Relaxed structures: amorphous SiO2/HfO2 with an oxide layer of 50% Ba and 50% Sm

Each slab has the added oxide between SiO2 below and HfO2 above. Learned potentials melted, quenched and relaxed it. DFT then relaxed only its middle, for up to 12 steps.

A slab (Ba4Hf24O106Si24Sm4), relaxed in r2SCAN:
162
Lattice="10.5 0 0 0 10.5 0 0 0 29" pbc="T T F"
O 5.556 5.339 5.022
O 2.915 6.08 5.049
O 4.749 7.971 5.143
O 3.831 10.454 5.062
O 6.627 9.704 5.166
O 1.243 9.675 5.297
Si 4.431 6.442 5.528
O 7.293 3.114 5.574
O 9.223 9.119 5.564
Si 5.069 9.499 5.601
O 1.045 4.351 5.683
O 0.517 7.113 5.681
Si 2.395 0.167 5.86
O 1.891 1.73 5.915
Si 1.555 5.878 5.939
O 9.864 2.401 5.986
Si 6.113 4.17 6.021
Si 0.204 8.68 6.073
Si 7.862 9.688 6.242
Si 0.844 2.901 6.419
O 4.822 3.277 6.493
Si 8.362 2.306 6.552
O 8.015 0.734 6.731
O 4.457 6.346 7.142
O 5.171 9.845 7.201
O 2.683 10.059 7.347
O 6.718 4.893 7.36
O 1.917 5.953 7.52
O 7.599 8.615 7.457
O 0.293 8.938 7.68
O 8.348 3.036 8.023
O 0.941 3.118 8.033
Si 4.509 2.993 8.073
Si 3.371 5.82 8.205
Si 4.021 10.445 8.182
O 3.85 1.557 8.272
Si 7.117 3.914 8.603
O 3.652 4.265 8.622
O 5.851 2.981 8.992
O 0.544 0.682 9.098
Si 7.759 8.875 9.088
Si 0.265 9.605 9.129
Si 0.816 2.28 9.508
O 3.312 6.837 9.504
O 3.888 9.535 9.501
O 9.238 9.3 9.599
O 6.784 10.109 9.605
O 7.364 7.463 9.771
O 7.53 4.756 9.88
O 1.426 8.819 9.984
Si 2.976 8.315 10.161
O 2.175 2.217 10.435
O 10.142 2.901 10.357
Si 7.182 6.138 10.671
Si 6.253 0.253 11.004
O 4.887 1.036 11.034
O 5.749 6.047 11.34
Ba 4.129 3.786 11.647
O 3.353 8.491 11.713
Sm 2.703 0.498 11.824
O 8.37 5.985 11.799
O 7.363 1.161 11.933
O 6.4 9.518 12.143
O 9.534 8.241 12.286
Ba 9.054 3.345 12.371
O 0.662 10.42 12.491
Si 8.653 7.066 12.98
Sm 5.02 7.459 13.023
Si 7.284 0.025 13.168
Si 10.161 9.442 13.201
O 3.966 5.515 13.433
O 3.258 1.834 13.57
O 7.299 7.513 13.685
O 8.78 10.225 13.704
O 9.608 6.298 14.069
O 6.355 0.261 14.434
O 0.246 8.677 14.525
O 8.434 2.679 14.933
Si 2.744 2.044 15.108
O 1.183 1.552 15.209
Si 10.482 7.2 15.174
Hf 4.372 5.301 15.346
O 5.002 7.221 15.316
O 5.878 4.061 15.359
O 2.785 3.662 15.506
O 1.289 6.38 15.511
Sm 6.429 1.975 15.878
Hf 9.967 2.055 16.053
Ba 7.129 8.757 16.072
O 3.699 1.278 16.218
O 10.385 3.941 16.33
O 9.43 7.403 16.424
Ba 8.033 5.049 16.483
Hf 1.597 4.843 16.829
O 8.479 0.797 16.855
O 3.389 5.744 17.06
O 6.129 6.267 17.858
O 5.593 2.013 17.981
Sm 4.248 7.554 18.029
O 5.533 9.638 17.977
O 10.498 1.941 18.09
O 0.591 6.127 18.125
O 2.943 9.441 18.148
Hf 4.053 0.631 18.176
O 0.245 9.379 18.307
Hf 9.679 7.567 18.521
Hf 9.303 0.334 18.666
O 8.174 9.025 18.674
O 2.119 4.045 18.757
O 7.533 3.898 18.89
O 8.467 6.36 19.373
O 2.581 1.058 19.48
Hf 1.127 2.459 19.704
Hf 6.459 2.504 19.713
Hf 6.657 5.698 19.652
O 2.704 7.416 19.736
Hf 1.673 9.34 19.708
O 7.75 0.836 19.802
Hf 1.509 5.771 19.849
Hf 6.516 9.543 19.767
O 5.638 7.687 20.134
O 5.196 0.59 20.188
O 0.128 0.601 20.283
O 5.359 4.145 20.296
O 0.254 7.657 20.263
O 0.198 4.177 20.352
O 1.33 2.397 21.901
O 6.58 2.397 21.899
O 1.331 5.898 21.904
O 6.581 5.899 21.901
O 1.334 9.392 21.906
O 6.581 9.395 21.902
O 4.053 2.405 22.095
O 9.302 2.396 22.094
O 4.052 5.908 22.097
O 9.303 5.9 22.098
O 4.053 9.403 22.097
O 9.305 9.397 22.097
Hf 10.419 0.648 22.384
Hf 5.168 0.653 22.383
Hf 10.418 4.149 22.384
Hf 5.168 4.156 22.383
Hf 10.422 7.649 22.389
Hf 5.17 7.654 22.386
Hf 2.583 2.404 23.485
Hf 7.83 2.397 23.484
Hf 2.583 5.904 23.489
Hf 7.833 5.898 23.486
Hf 2.585 9.402 23.49
Hf 7.834 9.397 23.486
O 8.978 0.647 23.908
O 1.287 0.653 23.859
O 3.729 0.655 23.908
O 6.535 0.651 23.858
O 8.978 4.146 23.907
O 1.287 4.154 23.859
O 3.729 4.155 23.91
O 6.537 4.152 23.858
O 1.291 7.648 23.865
O 6.541 7.649 23.86
O 8.983 7.649 23.914
O 3.735 7.656 23.916

A slab (Ba4Hf24O106Si24Sm4), relaxed in r2SCAN:
162
Lattice="10.5 0 0 0 10.5 0 0 0 29" pbc="T T F"
O 7.792 6.409 5.005
O 9.318 0.576 5.119
O 5.131 6.697 5.113
O 0.735 9.336 5.143
O 4.4 3.028 5.195
O 6.5 4.325 5.158
O 9.634 3.344 5.289
O 7.236 1.981 5.444
O 1.735 3.892 5.38
O 2.828 7.731 5.402
O 10.344 5.91 5.496
Si 6.416 5.857 5.58
Si 8.843 1.992 5.779
Si 5.953 2.95 5.76
O 9.013 8.357 5.759
Si 0.259 4.372 5.9
Si 9.833 9.723 5.855
Si 9.035 6.769 5.961
Si 2.049 9.017 6
Si 3.193 3.701 6.109
O 2.794 10.474 6.108
Si 3.943 6.858 6.216
O 3.531 5.275 6.59
O 3.059 2.506 7.231
O 6.294 5.914 7.209
O 9.304 1.963 7.348
O 5.747 2.725 7.349
Si 2.815 0.906 7.46
O 0.318 4.396 7.527
O 8.743 6.346 7.533
O 4.352 7.884 7.452
O 1.593 8.544 7.483
O 9.842 10.011 7.455
Si 10.226 0.905 8.182
O 1.346 0.961 8.151
O 3.918 0.04 8.346
Si 7.461 5.685 8.311
O 7.516 4.09 8.628
Si 4.379 9.013 8.638
O 1.737 6.295 8.707
Si 6.352 2.951 8.769
Si 1.768 7.865 8.943
Si 1.081 4.811 8.988
O 6.926 1.544 9.326
O 5.837 9.435 9.263
O 2.521 4.067 9.513
O 3.203 8.42 9.625
O 9.769 0.828 9.745
O 5.176 3.456 9.684
O 6.892 6.32 9.701
O 0.57 8.298 9.918
Si 6.335 0.244 10.132
O 10.483 4.661 10.084
Si 3.855 4.048 10.426
O 4.427 5.536 10.839
Si 5.855 6.319 11.047
O 7.629 10.253 10.988
O 5.144 0.756 11.103
Si 9.191 0.361 11.21
Ba 8.534 3.707 11.224
O 5.586 7.861 11.446
Si 0.423 8.305 11.54
O 3.726 3.029 11.692
O 9.736 9.424 11.8
O 10.096 6.969 12.024
O 6.828 5.769 12.226
O 1.766 8.69 12.244
O 9.329 1.493 12.286
Sm 3.87 9.334 12.346
Si 4.807 1.942 12.352
Sm 7.681 8.106 12.543
O 6.127 2.64 12.927
O 9.511 4.601 13.279
O 4.073 0.926 13.357
Si 9.999 6.106 13.456
O 6.419 9.302 13.858
O 8.728 6.886 14.192
O 4.027 8.26 14.188
O 0.781 6.353 14.349
Ba 0.041 2.665 14.698
Sm 7.01 4.941 14.657
Si 5.489 8.395 14.878
O 6.006 6.886 15.085
Ba 6.163 1.238 15.331
Ba 3.145 6.098 15.414
O 8.512 3.711 15.85
O 5.388 3.846 15.87
O 1.701 3.936 16.011
Sm 10.182 7.591 16.062
O 5.338 9.28 16.232
O 1.626 8.575 16.377
O 8.793 9.324 16.473
O 9.967 5.695 17.497
Hf 8.729 4.059 17.801
O 3.566 4.982 17.803
O 6.944 5.078 17.785
O 3.513 2.413 17.888
O 6.957 2.465 17.872
O 10.453 2.802 17.946
Hf 1.912 3.747 17.882
Hf 5.3 3.837 17.851
O 3.545 7.537 17.945
O 6.962 7.639 18.035
Hf 5.226 8.732 18.17
O 10.406 8.194 18.34
Hf 1.922 8.92 18.251
Hf 8.433 9.066 18.347
O 6.58 10.164 18.678
O 3.76 10.01 18.76
O 1.388 0.291 18.874
O 8.949 0.247 19.294
O 1.563 5.272 19.303
Hf 3.343 1.286 19.51
Hf 7.103 1.386 19.526
Hf 10.453 1.541 19.529
Hf 3.47 6.236 19.5
Hf 6.957 6.257 19.537
Hf 10.364 6.46 19.455
O 5.227 5.1 19.659
O 8.736 5.22 19.658
O 5.198 2.186 19.938
O 1.765 2.564 19.997
O 8.69 2.629 20.002
O 1.818 7.725 19.981
O 5.196 7.673 19.996
O 8.615 7.745 20.035
O 3.461 6.556 21.646
O 6.962 6.556 21.647
O 10.46 6.555 21.646
O 3.458 1.305 21.654
O 6.959 1.306 21.655
O 10.46 1.304 21.654
O 3.457 3.831 21.841
O 6.959 3.832 21.843
O 10.461 3.831 21.844
O 3.465 9.084 21.843
O 6.963 9.085 21.84
O 10.46 9.083 21.843
Hf 1.709 2.714 22.136
Hf 5.208 2.716 22.133
Hf 8.709 2.716 22.135
Hf 1.713 7.968 22.126
Hf 5.213 7.968 22.127
Hf 8.711 7.967 22.129
Hf 3.463 0.051 23.236
Hf 6.962 0.052 23.237
Hf 10.461 0.051 23.237
Hf 3.459 5.304 23.229
Hf 6.96 5.304 23.231
Hf 10.462 5.303 23.231
O 1.708 1.344 23.612
O 5.206 1.348 23.609
O 8.712 1.346 23.609
O 1.709 6.596 23.599
O 5.211 6.599 23.601
O 8.713 6.597 23.603
O 1.711 4.154 23.661
O 5.208 4.158 23.655
O 8.709 4.156 23.658
O 1.713 9.402 23.656
O 5.215 9.405 23.659
O 8.709 9.403 23.661

A slab (Ba4Hf24O106Si24Sm4), relaxed in r2SCAN:
162
Lattice="10.5 0 0 0 10.5 0 0 0 30" pbc="T T F"
O 3.676 7.601 5.451
O 3.082 10.198 5.585
O 2.122 2.226 5.748
O 2.661 4.949 5.742
O 5.307 5.463 5.667
O 0.123 4.007 5.943
Si 3.829 6.07 6.048
O 5.762 9.239 5.958
Si 4.127 9.036 6.13
O 0.396 0.261 6.176
O 7.866 4.524 6.2
O 7.292 7.121 6.191
Si 1.979 0.696 6.324
O 8.884 2.026 6.301
Si 1.704 3.715 6.304
O 8.358 9.813 6.255
Si 6.698 5.622 6.547
Si 9.169 3.607 6.625
Si 7.172 8.71 6.624
Si 9.377 0.523 6.753
O 3.804 6.419 7.631
O 4.008 9.13 7.747
O 2.336 0.606 7.919
O 1.901 3.538 7.907
O 6.119 5.39 8.099
O 9.402 3.874 8.21
O 7.287 8.563 8.258
O 9.405 0.626 8.38
O 8.967 6.445 8.494
Si 3.455 10.267 8.742
Si 4.685 5.792 8.822
Si 9.754 5.168 9.115
Si 2.092 4.362 9.249
O 0.86 5.498 9.168
Si 8.414 7.812 9.168
O 4.608 0.813 9.265
O 3.707 4.603 9.311
O 6.625 2.595 9.589
Si 8.889 0.03 9.787
O 7.26 0.095 9.848
O 9.401 8.947 9.772
Si 6.014 1.17 10.01
O 4.666 6.72 10.125
O 2.915 9.644 10.145
O 7.37 7.361 10.389
O 1.984 3.454 10.584
O 9.289 4.86 10.62
O 9.516 0.96 10.939
Sm 8.268 2.946 10.959
O 5.25 9.102 11.334
O 5.831 1.208 11.639
Si 6.435 7.979 11.57
Si 3.615 9.344 11.614
Si 4.128 6.584 11.674
Si 2.831 3.739 11.955
O 3.21 5.321 12.046
O 3.135 7.811 12.014
O 4.221 3.029 12.273
O 5.592 6.779 12.404
O 7.597 8.54 12.538
Si 5.617 2.35 12.775
O 6.982 3.286 12.774
O 3.066 10.297 12.776
O 1.684 3.259 12.971
Ba 0.384 0.569 13.112
O 8.112 0.483 13.529
Ba 9.78 6.14 13.902
Si 7.61 9.494 13.864
O 9.928 3.376 14.234
O 5.549 1.85 14.297
Si 1.075 3.421 14.489
O 6.178 9.336 14.609
O 8.852 8.749 14.705
Sm 7.879 2.273 14.894
O 1.535 4.882 15.027
Ba 3.753 0.434 15.302
O 1.591 2.113 15.268
O 9.32 0.915 16.002
Sm 5.763 7.695 16.094
O 4.787 5.382 16.204
O 9.868 5.708 16.34
Hf 9.18 9.575 16.581
O 6.797 3.349 16.708
Sm 2.557 6.051 16.715
O 7.237 5.882 16.778
O 3.748 8.131 16.824
O 0.348 8.645 16.936
Si 6.026 4.727 16.99
O 7.402 8.76 17.085
Si 8.767 5.825 17.447
Ba 0.356 2.754 17.683
O 2.539 1.751 18.515
O 2.486 4.569 18.483
O 8.753 4.588 18.536
O 8.986 7.045 18.517
O 8.708 1.791 18.597
O 5.606 4.556 18.594
O 5.626 7.207 18.646
O 2.035 7.094 18.657
O 5.52 1.986 18.793
O 2.125 9.632 18.844
O 9.142 9.638 18.778
O 5.519 9.701 18.805
Hf 3.83 8.426 19
Hf 0.454 8.466 18.995
Hf 7.279 2.992 19.107
Hf 7.254 8.471 19.107
Hf 3.833 3.045 19.188
O 0.355 1.633 20.174
Hf 2.033 5.706 20.233
Hf 2.068 0.602 20.258
Hf 5.537 0.552 20.334
Hf 9.129 0.631 20.259
Hf 5.598 5.88 20.296
Hf 9.148 5.725 20.354
O 3.822 6.93 20.422
O 0.27 6.961 20.395
O 7.367 6.931 20.504
O 7.291 1.697 20.649
O 3.806 1.735 20.714
O 3.857 4.431 20.727
O 7.302 4.39 20.697
O 0.326 4.497 20.688
O 0.333 9.667 20.728
O 3.858 9.664 20.733
O 7.309 9.691 20.72
O 2.078 0.322 22.396
O 5.578 0.325 22.391
O 9.069 0.324 22.393
O 2.08 5.574 22.401
O 5.582 5.577 22.402
O 9.071 5.575 22.404
O 2.082 3.045 22.589
O 5.579 3.048 22.595
O 9.077 3.048 22.592
O 2.081 8.295 22.592
O 5.584 8.294 22.595
O 9.08 8.295 22.592
Hf 0.33 4.162 22.881
Hf 3.831 4.161 22.883
Hf 7.328 4.165 22.886
Hf 0.329 9.41 22.878
Hf 3.833 9.409 22.876
Hf 7.33 9.411 22.876
Hf 2.08 1.572 23.979
Hf 5.579 1.571 23.979
Hf 9.076 1.574 23.978
Hf 2.081 6.825 23.984
Hf 5.582 6.824 23.989
Hf 9.079 6.825 23.988
O 0.323 0.277 24.349
O 3.832 0.275 24.349
O 7.325 0.278 24.35
O 0.331 2.718 24.401
O 3.827 2.717 24.408
O 7.328 2.72 24.409
O 0.331 5.528 24.356
O 3.83 5.527 24.358
O 7.327 5.528 24.366
O 0.331 7.97 24.407
O 3.831 7.969 24.406
O 7.333 7.973 24.411

A slab (Ba4Hf24O106Si24Sm4), relaxed in r2SCAN:
162
Lattice="10.5 0 0 0 10.5 0 0 0 30" pbc="T T F"
O 2.317 4.683 5.431
O 4.77 3.497 5.625
O 10.159 4.002 5.594
O 4.715 6.122 5.702
O 7.372 3.883 5.984
Si 3.841 4.795 6.024
O 1.594 2.268 6.205
Si 1.159 3.825 6.22
O 6.919 7.622 6.236
O 6.469 1.469 6.457
Si 6.066 3.047 6.508
Si 8.874 3.632 6.545
O 2.811 0.039 6.578
O 8.157 9.908 6.578
Si 5.41 7.195 6.712
O 8.982 2.022 6.839
O 4.389 8.449 6.78
O 9.612 7.793 6.992
Si 7.846 0.887 7.135
Si 8.081 8.376 7.12
Si 2.26 1.358 7.354
Si 3.17 9.232 7.471
O 3.602 4.779 7.623
O 1.856 8.238 7.638
O 1.033 4.197 7.807
O 8.996 4.578 7.868
O 5.712 3.369 8.08
Si 0.318 7.854 8.113
O 3.384 2.216 8.166
O 5.585 6.609 8.227
O 1.217 0.791 8.457
Si 4.162 3.597 8.565
O 7.768 0.681 8.72
Si 10.361 4.846 8.721
O 7.567 8.204 8.679
O 3.718 9.927 8.847
O 0.245 6.421 8.887
O 10.392 9.069 9.089
Si 6.42 7.359 9.473
Si 0.241 0.226 9.601
O 9.833 1.51 9.848
O 3.889 3.958 10.074
O 10.129 4.064 10.109
O 5.274 8.343 10.161
Si 4.659 9.871 10.183
O 5.794 0.503 10.292
Si 7.435 0.713 10.266
O 7.268 6.706 10.654
O 7.783 2.19 10.888
Si 9.391 2.819 11.041
O 8.102 10.034 11.108
O 0.686 10.194 11.098
Ba 3.111 6.632 11.184
Sm 9.15 8.096 11.263
O 3.714 10.029 11.49
Si 3.793 3.721 11.736
O 4.02 2.124 12.021
O 0.043 2.034 12.081
O 2.319 4.221 12.123
O 0.736 7.344 12.102
O 4.887 4.758 12.234
O 8.954 3.803 12.339
Si 0.543 0.562 12.492
Si 3.583 0.693 12.672
O 2.018 0.701 13.132
Ba 7.063 5.568 13.164
Ba 7.048 1.684 13.416
Sm 0.54 3.878 13.537
O 8.71 8.122 13.451
O 9.927 10.469 13.509
O 2.765 7.019 13.745
Si 1.101 7.18 13.688
O 4.58 0.402 13.871
O 0.398 5.924 14.366
Si 9.642 9.076 14.398
O 0.66 8.496 14.541
O 5.288 7.011 14.733
O 5.894 3.64 14.81
Si 3.765 6.601 15.037
O 3.579 4.97 15.244
O 6.728 10.328 15.302
O 0.696 3.178 15.509
O 8.256 2.404 15.597
Si 4.551 3.771 15.773
O 8.962 9.327 15.825
Hf 4.821 0.46 15.938
O 3.776 2.359 15.887
O 7.843 5.725 15.889
Sm 6.916 7.932 16.114
O 3.123 7.293 16.327
Hf 7.269 3.958 16.439
O 2.909 10.389 16.356
Hf 8.072 0.688 16.645
Sm 1.578 1.794 16.953
Ba 0.581 5.469 17.02
O 6.136 1.56 17.13
O 5.148 9.248 17.078
O 5.322 4.131 17.174
O 9.955 0.862 17.428
Hf 2.879 8.819 17.623
O 1.791 3.585 18.306
O 1.41 7.616 18.327
O 7.67 3.617 18.374
O 7.024 7.785 18.364
O 7.799 0.066 18.596
O 1.619 0.047 18.715
Hf 5.754 2.613 18.988
Hf 5.955 9.516 19.072
Hf 9.812 0.257 19.324
O 3.951 8.978 19.318
O 4.819 0.841 19.457
O 9.636 6.034 19.599
O 4.395 3.765 19.69
O 9.603 8.709 19.935
O 9.655 2.081 20.041
Hf 2.53 3.809 20.124
Hf 8.018 7.244 20.096
Hf 0.717 7.358 20.129
Hf 2.932 0.114 20.26
Hf 8.47 3.724 20.269
O 6.947 2.449 20.578
O 1.662 5.57 20.648
O 2.056 1.937 20.683
O 7.26 5.462 20.666
O 6.78 8.851 20.702
O 1.696 9.052 20.781
O 3.055 0.272 22.342
O 8.307 0.265 22.35
O 3.053 3.774 22.346
O 8.304 3.771 22.349
O 3.049 7.281 22.344
O 8.301 7.27 22.348
O 0.53 0.273 22.537
O 5.781 0.272 22.542
O 0.528 3.774 22.538
O 5.781 3.772 22.543
O 0.525 7.274 22.538
O 5.776 7.272 22.54
Hf 1.646 2.023 22.827
Hf 6.896 2.021 22.835
Hf 1.642 5.526 22.828
Hf 6.893 5.524 22.834
Hf 1.645 9.024 22.826
Hf 6.894 9.022 22.833
Hf 4.308 0.271 23.927
Hf 9.563 0.269 23.929
Hf 4.309 3.771 23.93
Hf 9.561 3.771 23.931
Hf 4.306 7.274 23.928
Hf 9.559 7.272 23.93
O 3.017 2.025 24.299
O 8.27 2.024 24.305
O 3.013 5.528 24.299
O 8.267 5.524 24.304
O 3.016 9.028 24.3
O 8.267 9.021 24.306
O 0.21 2.021 24.351
O 5.457 2.021 24.356
O 0.207 5.523 24.353
O 5.454 5.523 24.356
O 0.209 9.022 24.353
O 5.456 9.02 24.355

A slab (Ba4Hf24O106Si24Sm4), relaxed in r2SCAN:
162
Lattice="10.5 0 0 0 10.5 0 0 0 30" pbc="T T F"
O 1.498 8.148 5.402
O 4.139 8.991 5.532
O 9.318 9.075 5.504
O 3.448 6.298 5.822
O 6.758 9.815 5.771
Si 2.994 7.885 6.005
Si 0.307 8.926 6.193
O 0.81 10.486 6.296
Si 8.231 9.89 6.43
Si 5.265 9.789 6.458
O 5.073 0.924 6.632
O 8.931 0.849 6.821
O 4.364 3.748 6.862
O 0.397 2.699 7.074
Si 3.603 5.219 7.082
Si 0.012 1.104 7.184
Si 4.455 2.186 7.469
O 2.082 4.79 7.513
O 2.825 8.132 7.612
O 10.45 8.149 7.611
O 2.952 1.601 7.667
O 5.263 8.869 7.835
O 8.076 9.159 7.863
Si 1.056 3.74 8.183
O 4.382 6.175 8.19
O 8.307 6.559 8.282
Si 9.045 8.014 8.441
Si 4.171 7.804 8.471
O 0.596 0.721 8.683
O 5.297 2.321 8.868
Si 2.056 1.378 9.001
O 6.665 4.502 8.983
O 10.365 4.466 8.989
O 1.763 2.908 9.406
Si 7.511 5.798 9.526
Si 5.954 3.376 9.949
O 3.81 8.15 9.98
O 9.266 8.325 10.029
O 2.805 0.488 10.06
O 6.448 6.669 10.397
Si 10.142 4.777 10.563
O 8.656 5.415 10.594
Ba 9.432 1.29 10.653
O 0.81 5.839 10.894
O 7.136 2.835 10.981
O 4.749 3.789 10.956
O 10.198 3.475 11.45
Si 3.707 8.251 11.589
Si 2.719 0.632 11.698
Si 9.186 8.281 11.676
Si 6.391 6.988 12.041
O 1.337 1.262 12.137
O 5.205 8.114 12.134
O 8.924 9.817 12.124
O 4.01 1.505 12.15
O 2.708 7.12 12.169
O 3.093 9.628 12.183
Si 1.157 6.597 12.296
O 7.94 7.483 12.31
O 0.1 7.846 12.301
Si 4.411 3.077 12.415
Si 7.337 2.936 12.707
O 8.078 1.495 12.956
O 6.048 5.912 13.146
O 5.803 2.904 13.242
O 3.252 3.768 13.236
Sm 1.002 3.343 13.376
O 8.244 4.034 13.375
O 1.06 5.63 13.535
Si 8.113 10.426 13.463
O 6.727 9.78 13.707
O 9.147 10.344 14.679
Ba 4.743 0.074 14.781
Ba 3.617 6.018 14.824
Sm 7.612 5.593 14.956
O 0.987 2.613 15.382
O 0.923 9.599 15.625
Si 9.836 9.562 15.922
O 3.908 8.396 15.962
O 9.585 5.407 16.142
O 9.398 7.976 16.064
O 7.026 3.93 16.201
O 5.882 6.205 16.44
O 4.808 2.039 16.538
O 1.361 6.925 16.505
Sm 2.593 2.438 16.847
Si 10.255 6.706 16.806
Ba 9.306 2.854 16.866
Hf 2.194 8.739 16.856
O 3.434 4.64 17.011
O 6.169 10.13 17.058
O 9.36 10.389 17.228
O 2.708 0.22 17.467
Hf 5.814 4.522 17.665
Sm 5.686 8.045 17.683
Hf 5.689 1.183 18.078
O 10.135 6.774 18.416
O 6.954 2.793 18.513
O 1.142 3.436 18.532
O 1.036 9.031 18.647
O 3.747 8.484 18.799
O 4.151 3.182 18.896
Hf 2.779 4.822 18.924
O 7.693 8.287 18.94
O 7.026 5.465 18.985
Hf 8.768 10.007 19.13
O 4.459 5.908 19.186
Hf 2.584 10.15 19.411
O 9.596 1.49 19.539
O 4.46 0.61 19.601
O 7.167 0.558 19.678
O 2.031 6.361 20.017
Hf 0.377 7.586 20.129
Hf 0.527 2.684 20.296
Hf 7.527 6.804 20.323
O 2.039 1.301 20.4
Hf 7.673 2.397 20.365
Hf 3.863 7.335 20.509
Hf 3.962 2.279 20.64
O 9.654 9.269 20.714
O 9.279 3.628 20.846
O 2.439 3.771 20.82
O 5.779 7.81 20.819
O 9.351 6.68 20.928
O 2.351 8.792 20.923
O 5.835 3.07 20.959
O 0.579 0.195 22.473
O 4.064 0.188 22.467
O 7.584 0.19 22.472
O 0.581 5.444 22.468
O 4.081 5.44 22.471
O 7.562 5.443 22.472
O 0.575 2.921 22.67
O 4.074 2.911 22.654
O 7.569 2.917 22.66
O 0.579 8.167 22.66
O 4.078 8.164 22.662
O 7.581 8.167 22.67
Hf 2.327 4.035 22.951
Hf 5.819 4.037 22.955
Hf 9.322 4.032 22.953
Hf 2.328 9.285 22.953
Hf 5.827 9.278 22.951
Hf 9.331 9.286 22.959
Hf 4.072 1.448 24.048
Hf 0.576 1.449 24.056
Hf 7.572 1.451 24.051
Hf 0.579 6.701 24.05
Hf 4.077 6.697 24.055
Hf 7.576 6.696 24.056
O 2.323 0.157 24.428
O 5.822 0.156 24.415
O 9.329 0.158 24.43
O 2.329 5.407 24.422
O 5.822 5.405 24.433
O 9.325 5.407 24.419
O 2.329 2.599 24.479
O 5.819 2.597 24.479
O 9.318 2.598 24.478
O 2.327 7.849 24.48
O 5.826 7.847 24.482
O 9.332 7.847 24.482

A slab (Ba4Hf24O106Si24Sm4), relaxed in r2SCAN:
162
Lattice="10.5 0 0 0 10.5 0 0 0 30" pbc="T T F"
O 9.98 6.447 5.355
O 8.835 9.25 5.375
O 1.002 4.284 5.701
O 8.344 1.584 5.782
Si 9.176 7.733 5.993
O 3.7 4.014 6.118
O 8.813 4.104 6.096
O 5.351 8.254 6.149
O 4.013 0.08 6.156
O 2.123 1.965 6.221
Si 10.143 5.045 6.195
O 7.734 7.048 6.185
Si 8.335 0.041 6.304
O 6.27 3.27 6.367
Si 2.203 3.553 6.527
Si 7.845 2.907 6.617
O 1.362 9.98 6.58
O 6.756 10.362 6.644
O 5.545 5.747 6.737
Si 2.582 0.539 6.809
Si 5.262 9.753 6.772
Si 5.084 4.227 6.935
Si 6.294 7.138 6.866
O 10.095 8.07 7.29
O 9.394 0.018 7.559
Si 0.196 9.522 7.645
O 10.331 5.324 7.797
O 1.98 3.914 8.115
O 7.871 2.614 8.232
O 2.798 0.661 8.408
O 6.611 7.559 8.414
O 4.989 9.603 8.36
O 4.756 4.007 8.504
Si 0.583 4.335 8.844
O 4.473 6.819 8.91
O 10.26 2.956 9.017
O 0.914 9.46 9.094
Si 5.337 8.206 9.186
Si 8.771 2.578 9.557
Si 4.457 5.305 9.551
Si 2.332 10.1 9.578
O 3.046 8.603 9.831
O 8.23 3.956 10.304
O 0.667 4.914 10.321
O 3.039 5.708 10.354
O 8.699 1.3 10.463
O 5.522 5.122 10.744
Si 2.685 7.278 10.736
O 5.65 8.472 10.778
O 2.494 0.397 10.957
O 1.121 7.288 11.213
Si 0.413 5.835 11.593
Si 8.54 4.356 11.805
O 9.306 5.852 11.876
O 3.552 7.627 12.105
Si 5.137 8.013 12.25
Si 5.701 5.12 12.365
Si 2.244 0.724 12.553
Ba 9.464 0.848 12.674
O 9.412 3.333 12.654
O 7.179 4.544 12.7
O 1.707 2.209 12.77
O 5.872 6.706 12.826
O 1.139 5.43 12.969
O 4.557 4.349 13.13
O 1.23 10.127 13.119
O 3.7 0.67 13.371
O 5.315 9.107 13.448
Sm 2.513 3.976 13.848
Ba 1.718 7.886 14.118
Si 4.561 10.262 14.365
Ba 9.315 4.7 14.747
O 5.763 0.564 15.125
O 10.253 6.937 15.33
O 3.083 5.824 15.354
O 3.719 9.527 15.555
O 8.696 0.778 15.714
O 0.994 3.605 15.746
Hf 6.967 1.594 16.338
O 7.693 3.4 16.304
Ba 6.169 8.229 16.504
O 0.521 9.255 16.562
O 5.688 5.661 16.977
Hf 3.66 5.724 17.137
Hf 10.085 7.21 17.176
Si 1.276 3.911 17.268
Hf 9.479 10.311 17.257
O 5.425 2.691 17.379
O 2.977 3.594 17.418
O 8.772 5.689 17.419
O 8.58 8.551 17.399
Sm 2.47 9.545 17.511
O 1.285 5.502 17.733
Hf 7.153 4.608 17.798
O 3.572 7.625 17.788
O 7.456 0.567 18.019
Si 4.027 2.532 18.116
O 3.513 0.977 18.219
O 0.49 3.062 18.38
O 10.457 0.43 18.93
O 0.534 7.883 18.999
O 5.861 8.315 19.115
O 4.064 5.552 19.262
O 7.347 2.968 19.367
O 7.291 5.713 19.618
O 4.039 2.771 19.723
Hf 4.09 7.561 19.861
O 3.162 9.404 19.867
Hf 7.484 0.889 19.999
Sm 0.5 5.788 20.117
Hf 3.729 0.747 20.344
Hf 0.33 2.514 20.306
O 8.171 9.495 20.258
Hf 7.272 7.65 20.422
O 1.785 3.912 20.647
Sm 10.415 9.298 20.595
O 9.559 4.066 20.665
O 5.684 0.88 20.933
Hf 7.489 4.197 20.915
Hf 3.704 4.526 20.911
O 1.944 1.228 21.041
O 2.481 6.538 21.048
O 9.151 1.39 21.054
O 9.186 7.013 21.061
O 5.541 6.961 21.183
O 5.6 4.22 21.379
O 0.377 2.828 22.689
O 3.876 2.827 22.693
O 7.38 2.831 22.695
O 0.382 8.077 22.702
O 3.891 8.081 22.7
O 7.387 8.082 22.705
O 0.382 0.303 22.884
O 3.882 0.304 22.89
O 7.383 0.308 22.896
O 0.382 5.556 22.888
O 3.882 5.557 22.888
O 7.382 5.558 22.895
Hf 2.131 1.422 23.174
Hf 5.631 1.423 23.181
Hf 9.133 1.423 23.178
Hf 2.133 6.673 23.183
Hf 5.634 6.674 23.187
Hf 9.134 6.676 23.188
Hf 0.38 4.086 24.272
Hf 3.878 4.087 24.274
Hf 7.381 4.088 24.279
Hf 0.384 9.341 24.28
Hf 3.883 9.339 24.282
Hf 7.384 9.34 24.286
O 2.129 2.797 24.643
O 5.629 2.797 24.648
O 9.131 2.799 24.646
O 2.131 5.237 24.703
O 5.628 5.237 24.71
O 9.133 5.238 24.708
O 2.136 8.048 24.651
O 9.134 8.049 24.66
O 5.634 8.05 24.656
O 2.13 10.49 24.705
O 5.63 10.49 24.71
O 9.137 10.491 24.707
